Relaxed surfaces of Zn4Te3Se (P-43m)

Miller indices refer to the conventional cell with roughly a = 6.1 Å. A slab's termination, or an adsorbate's site, needn't be the most stable one. Unless it was free, the lattice is the bulk crystal's, which may come from another functional.

A (110) slab (3 Se, 9 Te and 12 Zn atoms), relaxed in r2SCAN+rVV10 with the first 8 atoms held:
24
Lattice="5.9743 0 0 0 8.4489 0 0 0 24.9004" pbc="T T F"
Se 0 0 11.354
Zn 4.537 2.033 11.354
Te 0 4.224 11.354
Zn 4.537 6.416 11.354
Zn 1.437 0 13.387
Te 2.987 2.112 13.467
Zn 1.437 4.224 13.546
Te 2.987 6.337 13.467
Te 0.159 0 6.892
Se 0.104 4.224 7.104
Zn 4.951 2.173 7.621
Zn 4.951 6.276 7.621
Zn 1.438 4.224 9.145
Zn 1.346 0 9.234
Te 2.96 2.089 9.251
Te 2.96 6.36 9.251
Se 5.919 4.224 15.518
Te 5.939 0 15.553
Zn 4.464 2.194 15.678
Zn 4.464 6.255 15.678
Zn 1.769 4.224 17.079
Zn 1.972 0 17.16
Te 3.09 2.179 17.909
Te 3.09 6.27 17.909

A (210) slab (8 Se, 24 Te and 32 Zn atoms), relaxed in r2SCAN+rVV10:
64
Lattice="11.9485 0 0 0 13.3588 0 0 0 24.9471" pbc="T T F"
Te 2.976 6.567 6.803
Se 11.71 13.178 7.069
Te 9.125 10.648 8.127
Zn 10.994 1.684 8.207
Te 0.143 4.012 8.242
Te 6.241 4.213 8.221
Zn 1.924 8.351 8.181
Te 3.065 10.663 8.212
Zn 4.326 2.787 8.72
Zn 1.24 12.43 8.704
Zn 4.37 6.044 8.817
Zn 7.314 9.165 8.916
Zn 10.913 5.826 9.554
Zn 7.931 12.42 9.571
Te 2.773 1.228 9.831
Te 8.904 1.41 9.803
Se 0.015 8.011 9.79
Se 5.706 7.952 10.003
Zn 4.276 10.032 10.396
Zn 10.496 9.966 10.355
Zn 1.295 3.355 10.512
Zn 7.262 3.377 10.497
Te 2.981 5.328 11.06
Te 8.905 5.373 11.132
Te 5.912 12.019 11.137
Te 11.928 12.055 11.051
Zn 1.421 7.347 11.724
Zn 10.431 0.728 11.848
Zn 4.459 0.798 11.805
Zn 7.307 7.386 11.826
Te 8.908 9.364 12.395
Se 5.9 2.688 12.453
Se 11.874 2.656 12.494
Te 2.934 9.338 12.552
Zn 10.433 4.546 13.142
Zn 4.457 4.616 13.099
Zn 1.333 11.316 13.121
Zn 7.395 11.356 13.223
Te 11.886 6.683 13.81
Te 2.93 13.329 13.815
Te 8.955 0.015 13.887
Te 5.953 6.648 13.896
Zn 1.287 1.967 14.45
Zn 7.27 1.989 14.435
Zn 4.522 8.736 14.592
Zn 10.25 8.67 14.551
Se 11.68 10.75 14.944
Te 2.93 3.934 15.144
Te 8.748 4.115 15.117
Se 5.989 10.691 15.157
Zn 1.957 6.283 15.376
Zn 4.938 12.876 15.393
Zn 1.34 9.538 16.031
Zn 10.344 12.659 16.13
Zn 10.301 2.557 16.227
Zn 7.214 6.272 16.243
Te 0.267 1.131 16.726
Te 6.117 1.331 16.705
Zn 5.02 3.66 16.741
Te 9.04 8.04 16.735
Te 3.151 8.055 16.82
Zn 7.899 10.351 16.766
Se 5.736 5.524 17.878
Te 8.95 12.135 18.144

A (100) slab (3 Se, 9 Te and 12 Zn atoms), relaxed in r2SCAN+rVV10 with the first 14 atoms held:
24
Lattice="5.9743 0 0 0 5.9743 0 0 0 32.1828" pbc="T T F"
Te 2.987 0 11.555
Te 0 2.987 11.555
Zn 4.537 1.437 13.104
Zn 1.437 4.537 13.104
Se 0 0 14.542
Te 2.987 2.987 14.542
Zn 1.437 1.437 15.979
Zn 4.537 4.537 15.979
Te 2.987 0 17.529
Te 0 2.987 17.529
Zn 4.537 1.437 19.079
Zn 1.437 4.537 19.079
Se 0 0 20.516
Te 2.987 2.987 20.516
Te 3.15 2.824 8.338
Zn 1.428 4.546 8.4
Se 5.816 0.159 8.633
Zn 1.486 1.488 9.982
Zn 4.486 4.488 9.982
Zn 1.423 1.429 21.978
Zn 4.546 4.552 21.978
Te 0.218 3.203 23.586
Te 2.772 5.756 23.586
Zn 4.403 1.572 23.688

A (331) slab (8 Se, 24 Te and 32 Zn atoms), relaxed in r2SCAN+rVV10 with the first 27 atoms held:
64
Lattice="8.4489 0 0 4.2244 18.4139 0 0 0 24.2869" pbc="T T F"
Zn 2.192 3.447 9.974
Zn 6.257 3.447 9.974
Zn 4.224 12.526 10.026
Se 4.224 4.846 10.304
Te 8.449 4.846 10.304
Te 6.337 14.053 10.304
Te 10.561 14.053 10.304
Zn 8.449 18.377 11.242
Zn 2.192 9.262 11.345
Zn 6.257 9.262 11.345
Zn 4.224 18.341 11.396
Te 2.112 1.454 11.675
Te 6.337 1.454 11.675
Se 4.224 10.661 11.675
Te 8.449 10.661 11.675
Zn 4.224 5.779 12.612
Zn 6.257 15.076 12.715
Zn 10.64 15.076 12.715
Zn 8.449 5.742 12.767
Te 2.112 7.269 13.045
Te 6.337 7.269 13.045
Se 4.224 16.476 13.045
Te 8.449 16.476 13.045
Zn 4.224 11.593 13.983
Zn 2.033 2.477 14.086
Zn 6.416 2.477 14.086
Zn 8.449 11.557 14.137
Te 2.182 2.755 7.376
Te 6.267 2.755 7.376
Te 4.224 12.024 7.374
Se 8.449 11.872 7.497
Zn 6.385 10.725 7.743
Zn 10.512 10.725 7.743
Zn 4.224 1.312 7.839
Zn 8.449 1.539 7.793
Te 2.156 8.328 8.722
Te 6.293 8.328 8.722
Te 4.224 17.54 8.728
Se 8.449 17.511 8.82
Zn 6.413 16.26 9.105
Zn 10.485 16.26 9.105
Zn 4.224 6.893 9.184
Zn 8.449 7.078 9.187
Zn 8.449 12.533 9.876
Te 4.224 3.89 14.333
Se 8.449 3.878 14.285
Te 6.332 13.088 14.359
Te 10.566 13.088 14.359
Zn 4.224 17.591 15.471
Zn 2.044 8.482 15.576
Zn 6.404 8.482 15.576
Zn 8.449 17.681 15.552
Se 8.449 9.787 15.736
Te 2.072 0.671 15.911
Te 6.377 0.671 15.911
Te 4.224 9.879 15.893
Zn 8.449 5.367 16.212
Zn 4.224 5.555 16.336
Zn 6.395 14.764 16.362
Zn 10.502 14.764 16.362
Se 8.449 15.722 17.069
Te 2.046 6.444 17.278
Te 6.402 6.444 17.278
Te 4.224 15.693 17.33

A (110) slab (6 Se, 18 Te and 24 Zn atoms), relaxed in r2SCAN+rVV10:
48
Lattice="8.4489 0 0 0 11.9485 0 0 0 27.092" pbc="T T F"
Te 2.183 8.908 6.982
Te 6.266 8.908 6.982
Zn 0 9.92 7.738
Zn 4.224 10.132 7.86
Te 0 5.866 9.059
Zn 2.176 7.323 9.142
Zn 6.273 7.323 9.142
Se 4.224 6.001 9.195
Te 0 0.104 9.252
Se 4.224 0.047 9.44
Zn 2.199 1.262 9.908
Zn 6.25 1.262 9.908
Zn 4.224 4.801 11.236
Te 2.073 9 11.315
Te 6.376 9 11.315
Zn 0 4.813 11.376
Te 2.116 3.195 11.525
Te 6.333 3.195 11.525
Zn 4.224 10.445 11.527
Zn 0 10.582 11.578
Se 0 6.095 13.536
Te 4.224 6.094 13.529
Zn 2.023 7.548 13.478
Zn 6.426 7.548 13.478
Se 0 0.12 13.556
Te 4.224 0.12 13.563
Zn 2.023 1.574 13.614
Zn 6.426 1.574 13.614
Zn 0 4.608 15.514
Zn 4.224 4.47 15.565
Te 2.116 9.169 15.567
Te 6.333 9.169 15.567
Zn 0 10.787 15.716
Te 2.073 3.026 15.777
Te 6.376 3.026 15.777
Zn 4.224 10.775 15.856
Zn 2.199 7.236 17.184
Zn 6.25 7.236 17.184
Se 4.224 6.021 17.652
Te 0 6.078 17.84
Se 4.224 0.027 17.897
Zn 2.176 1.349 17.95
Zn 6.273 1.349 17.95
Te 0 11.841 18.033
Zn 4.224 4.158 19.232
Zn 0 3.945 19.354
Te 2.183 2.934 20.11
Te 6.266 2.934 20.11
